Relaxed surfaces of Cu2Al2SeS3 (C2)

Miller indices refer to the conventional cell with roughly a = 11.9 Å, b = 5.4 Å, c = 5.4 Å, beta = 116.5°. A slab's termination, or an adsorbate's site, needn't be the most stable one. Unless it was free, the lattice is the bulk crystal's, which may come from another functional.

A (101) slab (10 Al, 10 Cu, 15 S and 5 Se atoms), relaxed in r2SCAN:
40
Lattice="5.3646 0 0 0 15.0633 0 0 0 21.7959" pbc="T T F"
S 4.093 9.472 6.772
Se 4.145 13.284 6.836
S 3.997 5.763 6.969
S 4.072 2.109 7.207
Cu 3.075 11.292 7.585
Cu 3.09 0.127 7.669
Al 3.214 7.741 7.671
Al 3.199 3.983 8.019
Cu 5.002 9.58 8.844
Al 5.325 13.239 8.814
S 1.258 11.35 8.934
Al 0.089 1.862 8.953
S 1.23 3.863 9.035
Cu 5.119 5.663 8.988
S 1.343 0.02 9.06
Se 1.315 7.625 9.061
Al 2.622 11.376 10.72
Cu 2.69 4.019 10.791
S 4.034 13.174 10.781
Se 4.049 1.989 10.898
S 3.946 9.52 10.898
S 4.034 5.867 11.015
Cu 2.69 15.022 11.004
Al 2.622 7.665 11.076
S 1.343 3.958 12.736
Se 1.315 11.416 12.735
S 1.23 0.114 12.761
Al 0.089 2.116 12.843
Cu 5.119 13.378 12.808
S 1.258 7.691 12.861
Al 5.325 5.802 12.982
Cu 5.002 9.461 12.952
Al 3.199 15.058 13.777
Cu 3.09 3.851 14.127
Al 3.214 11.3 14.125
Cu 3.075 7.749 14.211
S 4.072 1.868 14.589
S 3.997 13.278 14.827
Se 4.145 5.757 14.96
S 4.093 9.569 15.024

A (101) slab with CO added as an adsorbate (20 Al, 1 C, 20 Cu, 1 O, 30 S and 10 Se atoms), relaxed in r2SCAN with the first 48 atoms held:
82
Lattice="10.7292 0 0 0 15.0633 0 0 0 21.7959" pbc="T T F"
S 4.093 9.472 5.522
S 9.457 9.472 5.522
Se 4.145 13.284 5.586
Se 9.509 13.284 5.586
S 3.997 5.763 5.719
S 9.361 5.763 5.719
S 4.072 2.109 5.957
S 9.436 2.109 5.957
Cu 3.075 11.292 6.335
Cu 8.44 11.292 6.335
Cu 3.09 0.127 6.419
Cu 8.454 0.127 6.419
Al 3.214 7.741 6.421
Al 8.579 7.741 6.421
Al 3.199 3.983 6.769
Al 8.564 3.983 6.769
Cu 5.002 9.58 7.594
Cu 10.367 9.58 7.594
Al 5.325 13.239 7.564
Al 10.689 13.239 7.564
Al 0.089 1.862 7.703
Al 5.453 1.862 7.703
Cu 5.119 5.663 7.738
Cu 10.484 5.663 7.738
S 1.258 11.35 7.684
S 6.623 11.35 7.684
S 1.343 0.02 7.81
S 6.708 0.02 7.81
S 1.23 3.863 7.785
S 6.594 3.863 7.785
Se 1.315 7.625 7.811
Se 6.68 7.625 7.811
Cu 2.69 4.019 9.541
Cu 8.055 4.019 9.541
Al 2.622 11.376 9.47
Al 7.987 11.376 9.47
S 4.034 13.174 9.531
S 9.399 13.174 9.531
Se 4.049 1.989 9.648
Se 9.414 1.989 9.648
S 3.946 9.52 9.648
S 9.311 9.52 9.648
S 4.034 5.867 9.765
S 9.399 5.867 9.765
Al 2.622 7.665 9.826
Al 7.987 7.665 9.826
Cu 2.69 15.022 9.754
Cu 8.055 15.022 9.754
S 1.233 0.114 11.512
S 6.593 0.114 11.516
S 1.391 3.958 11.499
S 6.699 3.953 11.486
Se 1.312 11.411 11.484
Se 6.678 11.411 11.485
Al 0.106 2.129 11.586
Al 5.444 2.113 11.593
S 1.26 7.686 11.612
S 6.622 7.678 11.617
Cu 5.117 13.375 11.564
Cu 10.486 13.377 11.561
Al 5.312 5.792 11.726
Al 10.705 5.786 11.717
Cu 5.005 9.458 11.703
Cu 10.369 9.461 11.703
Al 3.196 0.002 12.546
Al 8.572 15.058 12.518
Cu 8.461 3.845 12.86
Al 3.21 11.296 12.874
Al 8.576 11.298 12.877
Cu 3.076 7.739 12.972
Cu 8.445 7.75 12.958
S 4.051 1.886 13.32
S 9.447 1.87 13.33
Cu 2.631 3.853 13.496
S 3.99 13.276 13.579
S 9.357 13.278 13.577
Se 4.123 5.728 13.697
Se 9.518 5.749 13.695
S 4.091 9.565 13.771
S 9.459 9.568 13.774
C 1.674 3.64 15.045
O 1.189 3.573 16.068

A (101) slab with CO added as an adsorbate (20 Al, 1 C, 20 Cu, 1 O, 30 S and 10 Se atoms), relaxed in r2SCAN with the first 48 atoms held:
82
Lattice="10.7292 0 0 0 15.0633 0 0 0 21.7959" pbc="T T F"
S 4.093 9.472 5.522
S 9.457 9.472 5.522
Se 4.145 13.284 5.586
Se 9.509 13.284 5.586
S 3.997 5.763 5.719
S 9.361 5.763 5.719
S 4.072 2.109 5.957
S 9.436 2.109 5.957
Cu 3.075 11.292 6.335
Cu 8.44 11.292 6.335
Cu 3.09 0.127 6.419
Cu 8.454 0.127 6.419
Al 3.214 7.741 6.421
Al 8.579 7.741 6.421
Al 3.199 3.983 6.769
Al 8.564 3.983 6.769
Cu 5.002 9.58 7.594
Cu 10.367 9.58 7.594
Al 5.325 13.239 7.564
Al 10.689 13.239 7.564
Al 0.089 1.862 7.703
Al 5.453 1.862 7.703
Cu 5.119 5.663 7.738
Cu 10.484 5.663 7.738
S 1.258 11.35 7.684
S 6.623 11.35 7.684
S 1.343 0.02 7.81
S 6.708 0.02 7.81
S 1.23 3.863 7.785
S 6.594 3.863 7.785
Se 1.315 7.625 7.811
Se 6.68 7.625 7.811
Cu 2.69 4.019 9.541
Cu 8.055 4.019 9.541
Al 2.622 11.376 9.47
Al 7.987 11.376 9.47
S 4.034 13.174 9.531
S 9.399 13.174 9.531
Se 4.049 1.989 9.648
Se 9.414 1.989 9.648
S 3.946 9.52 9.648
S 9.311 9.52 9.648
S 4.034 5.867 9.765
S 9.399 5.867 9.765
Al 2.622 7.665 9.826
Al 7.987 7.665 9.826
Cu 2.69 15.022 9.754
Cu 8.055 15.022 9.754
S 1.231 0.108 11.512
S 6.595 0.114 11.512
S 1.344 3.953 11.487
S 6.7 3.958 11.486
Se 1.313 11.411 11.483
Se 6.691 11.428 11.49
Al 0.091 2.111 11.593
Al 5.448 2.114 11.598
S 1.286 7.671 11.628
S 6.619 7.697 11.609
Cu 5.118 13.38 11.56
Cu 10.483 13.371 11.562
Al 5.322 5.808 11.727
Al 10.694 5.805 11.721
Cu 10.395 9.446 11.694
Cu 5.038 9.509 11.678
Al 3.202 15.038 12.528
Al 8.566 15.053 12.528
Cu 3.093 3.834 12.879
Cu 8.456 3.834 12.86
Al 3.223 11.269 12.862
Al 8.596 11.298 12.871
Cu 8.441 7.748 12.952
S 4.069 1.85 13.343
S 9.44 1.862 13.34
Cu 2.622 7.673 13.611
S 3.995 13.251 13.575
S 9.366 13.277 13.583
Se 4.143 5.745 13.702
Se 9.5 5.748 13.694
S 4.072 9.504 13.708
S 9.47 9.561 13.763
C 1.581 7.648 15.123
O 1.097 7.647 16.149

A (101) slab (20 Al, 20 Cu, 30 S and 10 Se atoms), relaxed in r2SCAN with the first 48 atoms held:
80
Lattice="10.7292 0 0 0 15.0633 0 0 0 21.7959" pbc="T T F"
S 4.093 9.472 5.522
S 9.457 9.472 5.522
Se 4.145 13.284 5.586
Se 9.509 13.284 5.586
S 3.997 5.763 5.719
S 9.361 5.763 5.719
S 4.072 2.109 5.957
S 9.436 2.109 5.957
Cu 3.075 11.292 6.335
Cu 8.44 11.292 6.335
Cu 3.09 0.127 6.419
Cu 8.454 0.127 6.419
Al 3.214 7.741 6.421
Al 8.579 7.741 6.421
Al 3.199 3.983 6.769
Al 8.564 3.983 6.769
Cu 5.002 9.58 7.594
Cu 10.367 9.58 7.594
Al 5.325 13.239 7.564
Al 10.689 13.239 7.564
Al 0.089 1.862 7.703
Al 5.453 1.862 7.703
Cu 5.119 5.663 7.738
Cu 10.484 5.663 7.738
S 1.258 11.35 7.684
S 6.623 11.35 7.684
S 1.343 0.02 7.81
S 6.708 0.02 7.81
S 1.23 3.863 7.785
S 6.594 3.863 7.785
Se 1.315 7.625 7.811
Se 6.68 7.625 7.811
Cu 2.69 4.019 9.541
Cu 8.055 4.019 9.541
Al 2.622 11.376 9.47
Al 7.987 11.376 9.47
S 4.034 13.174 9.531
S 9.399 13.174 9.531
Se 4.049 1.989 9.648
Se 9.414 1.989 9.648
S 3.946 9.52 9.648
S 9.311 9.52 9.648
S 4.034 5.867 9.765
S 9.399 5.867 9.765
Al 2.622 7.665 9.826
Al 7.987 7.665 9.826
Cu 2.69 15.022 9.754
Cu 8.055 15.022 9.754
S 1.229 0.11 11.511
S 6.593 0.111 11.511
S 1.341 3.954 11.484
S 6.706 3.955 11.484
Se 1.313 11.412 11.485
Se 6.678 11.413 11.485
Al 0.087 2.112 11.594
Al 5.452 2.113 11.594
S 1.26 7.686 11.613
S 6.624 7.687 11.613
Cu 5.115 13.374 11.562
Cu 10.479 13.373 11.562
Al 5.323 5.799 11.731
Al 10.688 5.799 11.73
Cu 5.002 9.463 11.703
Cu 10.369 9.462 11.704
Al 3.199 15.053 12.529
Al 8.563 15.053 12.528
Cu 3.092 3.843 12.867
Cu 8.458 3.844 12.868
Al 3.21 11.294 12.877
Al 8.576 11.294 12.877
Cu 3.078 7.745 12.962
Cu 8.442 7.746 12.962
S 4.071 1.863 13.341
S 9.436 1.864 13.34
S 3.992 13.273 13.579
S 9.357 13.274 13.579
Se 4.141 5.749 13.708
Se 9.506 5.75 13.707
S 4.094 9.565 13.775
S 9.459 9.565 13.775

A (101) slab (20 Al, 20 Cu, 30 S and 10 Se atoms), relaxed in HSE06+D4 with the first 48 atoms held:
80
Lattice="10.7292 0 0 0 15.0633 0 0 0 21.7959" pbc="T T F"
S 4.093 9.472 5.522
S 9.457 9.472 5.522
Se 4.145 13.284 5.586
Se 9.509 13.284 5.586
S 3.997 5.763 5.719
S 9.361 5.763 5.719
S 4.072 2.109 5.957
S 9.436 2.109 5.957
Cu 3.075 11.292 6.335
Cu 8.44 11.292 6.335
Cu 3.09 0.127 6.419
Cu 8.454 0.127 6.419
Al 3.214 7.741 6.421
Al 8.579 7.741 6.421
Al 3.199 3.983 6.769
Al 8.564 3.983 6.769
Cu 5.002 9.58 7.594
Cu 10.367 9.58 7.594
Al 5.325 13.239 7.564
Al 10.689 13.239 7.564
Al 0.089 1.862 7.703
Al 5.453 1.862 7.703
Cu 5.119 5.663 7.738
Cu 10.484 5.663 7.738
S 1.258 11.35 7.684
S 6.623 11.35 7.684
S 1.343 0.02 7.81
S 6.708 0.02 7.81
S 1.23 3.863 7.785
S 6.594 3.863 7.785
Se 1.315 7.625 7.811
Se 6.68 7.625 7.811
Cu 2.69 4.019 9.541
Cu 8.055 4.019 9.541
Al 2.622 11.376 9.47
Al 7.987 11.376 9.47
S 4.034 13.174 9.531
S 9.399 13.174 9.531
Se 4.049 1.989 9.648
Se 9.414 1.989 9.648
S 3.946 9.52 9.648
S 9.311 9.52 9.648
S 4.034 5.867 9.765
S 9.399 5.867 9.765
Al 2.622 7.665 9.826
Al 7.987 7.665 9.826
Cu 2.69 15.022 9.754
Cu 8.055 15.022 9.754
S 1.223 0.141 11.506
S 6.588 0.141 11.506
S 1.317 3.966 11.457
S 6.682 3.966 11.457
Se 1.326 11.416 11.465
Se 6.691 11.416 11.465
Cu 5.175 13.351 11.531
Cu 10.54 13.351 11.531
Al 0.085 2.129 11.566
Al 5.45 2.129 11.566
S 1.269 7.676 11.593
S 6.634 7.676 11.593
Al 5.326 5.81 11.702
Al 10.691 5.81 11.702
Cu 5.077 9.457 11.67
Cu 10.442 9.457 11.67
Al 3.164 0.043 12.537
Al 8.528 0.043 12.537
Cu 3.068 3.896 12.853
Cu 8.433 3.896 12.853
Al 3.205 11.337 12.856
Al 8.57 11.337 12.856
Cu 3.075 7.772 12.98
Cu 8.439 7.772 12.98
S 4.081 1.886 13.315
S 9.445 1.886 13.315
S 3.972 13.323 13.535
S 9.336 13.323 13.535
Se 4.182 5.776 13.688
Se 9.547 5.776 13.688
S 4.116 9.633 13.738
S 9.481 9.633 13.738

A (101) slab with CO added as an adsorbate (20 Al, 1 C, 20 Cu, 1 O, 30 S and 10 Se atoms), relaxed in HSE06+D4 with the first 48 atoms held:
82
Lattice="10.7292 0 0 0 15.0633 0 0 0 21.7959" pbc="T T F"
S 4.093 9.472 5.522
S 9.457 9.472 5.522
Se 4.145 13.284 5.586
Se 9.509 13.284 5.586
S 3.997 5.763 5.719
S 9.361 5.763 5.719
S 4.072 2.109 5.957
S 9.436 2.109 5.957
Cu 3.075 11.292 6.335
Cu 8.44 11.292 6.335
Cu 3.09 0.127 6.419
Cu 8.454 0.127 6.419
Al 3.214 7.741 6.421
Al 8.579 7.741 6.421
Al 3.199 3.983 6.769
Al 8.564 3.983 6.769
Cu 5.002 9.58 7.594
Cu 10.367 9.58 7.594
Al 5.325 13.239 7.564
Al 10.689 13.239 7.564
Al 0.089 1.862 7.703
Al 5.453 1.862 7.703
Cu 5.119 5.663 7.738
Cu 10.484 5.663 7.738
S 1.258 11.35 7.684
S 6.623 11.35 7.684
S 1.343 0.02 7.81
S 6.708 0.02 7.81
S 1.23 3.863 7.785
S 6.594 3.863 7.785
Se 1.315 7.625 7.811
Se 6.68 7.625 7.811
Cu 2.69 4.019 9.541
Cu 8.055 4.019 9.541
Al 2.622 11.376 9.47
Al 7.987 11.376 9.47
S 4.034 13.174 9.531
S 9.399 13.174 9.531
Se 4.049 1.989 9.648
Se 9.414 1.989 9.648
S 3.946 9.52 9.648
S 9.311 9.52 9.648
S 4.034 5.867 9.765
S 9.399 5.867 9.765
Al 2.622 7.665 9.826
Al 7.987 7.665 9.826
Cu 2.69 15.022 9.754
Cu 8.055 15.022 9.754
S 1.228 0.143 11.508
S 6.591 0.145 11.513
S 1.369 3.967 11.467
S 6.679 3.96 11.461
Se 1.322 11.419 11.464
Se 6.688 11.416 11.465
Cu 5.171 13.363 11.534
Cu 10.536 13.366 11.533
Al 0.106 2.143 11.555
Al 5.44 2.128 11.569
S 1.268 7.672 11.59
S 6.63 7.66 11.596
Al 5.312 5.793 11.702
Al 10.708 5.791 11.688
Cu 5.076 9.448 11.668
Cu 10.438 9.455 11.668
Al 8.539 0.04 12.532
Al 3.16 0.044 12.559
Cu 8.441 3.882 12.85
Al 3.196 11.338 12.861
Al 8.562 11.34 12.861
Cu 3.073 7.759 12.983
Cu 8.444 7.766 12.97
S 4.061 1.901 13.297
S 9.465 1.884 13.304
Cu 2.638 3.895 13.437
S 3.975 13.318 13.54
S 9.342 13.321 13.538
Se 4.154 5.746 13.675
Se 9.56 5.766 13.672
S 4.106 9.626 13.728
S 9.474 9.629 13.731
C 1.613 3.639 14.988
O 1.071 3.533 15.967

A (101) slab with H added as an adsorbate (8 Al, 8 Cu, 1 H, 12 S and 4 Se atoms, net moment 1 μB), relaxed in RPBE with the first 16 atoms held:
33
Lattice="5.4723 0 0 0 15.3329 0 0 0 20.0069" pbc="T T F"
S 4.149 9.728 5.508
Se 4.243 13.559 5.608
S 4.071 5.917 5.678
S 4.118 2.182 5.892
Cu 3.104 0.14 6.398
Al 3.324 7.952 6.425
Cu 3.082 11.577 6.374
Al 3.226 4.084 6.645
Cu 5.045 9.884 7.614
Al 5.47 1.922 7.701
Cu 5.315 5.79 7.681
Al 5.322 13.485 7.702
S 1.292 0.081 7.795
S 1.297 3.924 7.817
Se 1.364 7.819 7.794
S 1.292 11.648 7.845
S 4.017 13.518 9.642
Se 4.135 2.053 9.722
Cu 2.681 4.125 9.713
S 4.116 5.989 9.705
S 3.978 9.737 9.722
Al 2.684 7.803 9.85
Al 2.596 11.644 9.785
Cu 2.443 0.027 9.862
Cu 0.276 13.844 11.089
Al 0.594 2.105 11.157
Cu 0.329 9.786 11.153
S 1.431 4.085 11.713
Al 5.457 5.919 11.656
S 1.36 7.787 11.67
Se 1.381 11.778 11.821
S 1.457 0.246 11.94
H 4.504 5.937 12.924

A (101) slab with H added as an adsorbate (8 Al, 8 Cu, 1 H, 12 S and 4 Se atoms, net moment 1 μB), relaxed in RPBE with the first 16 atoms held:
33
Lattice="5.4723 0 0 0 15.3329 0 0 0 20.0069" pbc="T T F"
S 4.149 9.728 5.508
Se 4.243 13.559 5.608
S 4.071 5.917 5.678
S 4.118 2.182 5.892
Cu 3.104 0.14 6.398
Al 3.324 7.952 6.425
Cu 3.082 11.577 6.374
Al 3.226 4.084 6.645
Cu 5.045 9.884 7.614
Al 5.47 1.922 7.701
Cu 5.315 5.79 7.681
Al 5.322 13.485 7.702
S 1.292 0.081 7.795
S 1.297 3.924 7.817
Se 1.364 7.819 7.794
S 1.292 11.648 7.845
S 4.028 13.549 9.641
Se 4.17 2.182 9.722
S 4.044 5.993 9.671
S 3.964 9.76 9.734
Cu 2.537 0.162 9.833
Al 2.676 7.83 9.837
Al 2.596 11.683 9.789
Al 0.657 2.079 11.065
Cu 0.301 13.864 11.088
Cu 0.309 9.823 11.153
Al 5.398 5.954 11.502
S 1.319 7.775 11.693
Se 1.4 11.794 11.836
S 1.519 0.255 11.921
S 1.145 4.083 12.072
Cu 3.012 5.276 12.106
H 4.251 6.027 12.805

A (101) slab with H added as an adsorbate (8 Al, 8 Cu, 1 H, 12 S and 4 Se atoms, net moment 1 μB), relaxed in RPBE with the first 16 atoms held:
33
Lattice="5.4723 0 0 0 15.3329 0 0 0 20.0069" pbc="T T F"
S 4.149 9.728 5.508
Se 4.243 13.559 5.608
S 4.071 5.917 5.678
S 4.118 2.182 5.892
Cu 3.104 0.14 6.398
Al 3.324 7.952 6.425
Cu 3.082 11.577 6.374
Al 3.226 4.084 6.645
Cu 5.045 9.884 7.614
Al 5.47 1.922 7.701
Cu 5.315 5.79 7.681
Al 5.322 13.485 7.702
S 1.292 0.081 7.795
S 1.297 3.924 7.817
Se 1.364 7.819 7.794
S 1.292 11.648 7.845
S 4.016 13.472 9.639
Se 4.166 2.004 9.744
H 1.632 6.039 9.746
S 3.931 9.631 9.712
S 4.155 5.893 9.788
Al 2.607 11.573 9.78
Cu 2.621 3.942 9.893
Al 2.577 7.646 9.938
Cu 2.426 15.294 9.856
Al 0.607 5.93 10.998
Al 0.667 2.066 11.122
Cu 0.253 9.789 11.145
Cu 0.276 13.814 11.084
Se 1.382 11.744 11.81
S 1.48 0.2 11.943
S 1.354 7.881 11.893
S 1.399 4.006 11.969

A (101) slab with H added as an adsorbate (8 Al, 8 Cu, 1 H, 12 S and 4 Se atoms, net moment 0.2 μB), relaxed in RPBE with the first 16 atoms held:
33
Lattice="5.4723 0 0 0 15.3329 0 0 0 20.0069" pbc="T T F"
S 4.149 9.728 5.508
Se 4.243 13.559 5.608
S 4.071 5.917 5.678
S 4.118 2.182 5.892
Cu 3.104 0.14 6.398
Al 3.324 7.952 6.425
Cu 3.082 11.577 6.374
Al 3.226 4.084 6.645
Cu 5.045 9.884 7.614
Al 5.47 1.922 7.701
Cu 5.315 5.79 7.681
Al 5.322 13.485 7.702
S 1.292 0.081 7.795
S 1.297 3.924 7.817
Se 1.364 7.819 7.794
S 1.292 11.648 7.845
S 3.946 13.544 9.618
S 4.041 5.941 9.712
S 4.013 9.762 9.697
Cu 2.446 0.243 9.842
Se 4.171 2.138 9.78
Al 2.718 7.884 9.831
Al 2.574 11.646 9.782
Cu 2.466 4.133 9.904
Al 0.912 2.179 10.83
Al 0.589 5.87 10.804
Cu 5.427 12.649 10.942
Cu 0.315 9.811 11.121
S 1.384 7.795 11.662
H 0.508 14.966 11.912
S 1.319 4.104 11.993
Se 1.663 11.592 12.004
S 1.634 0.384 12.076
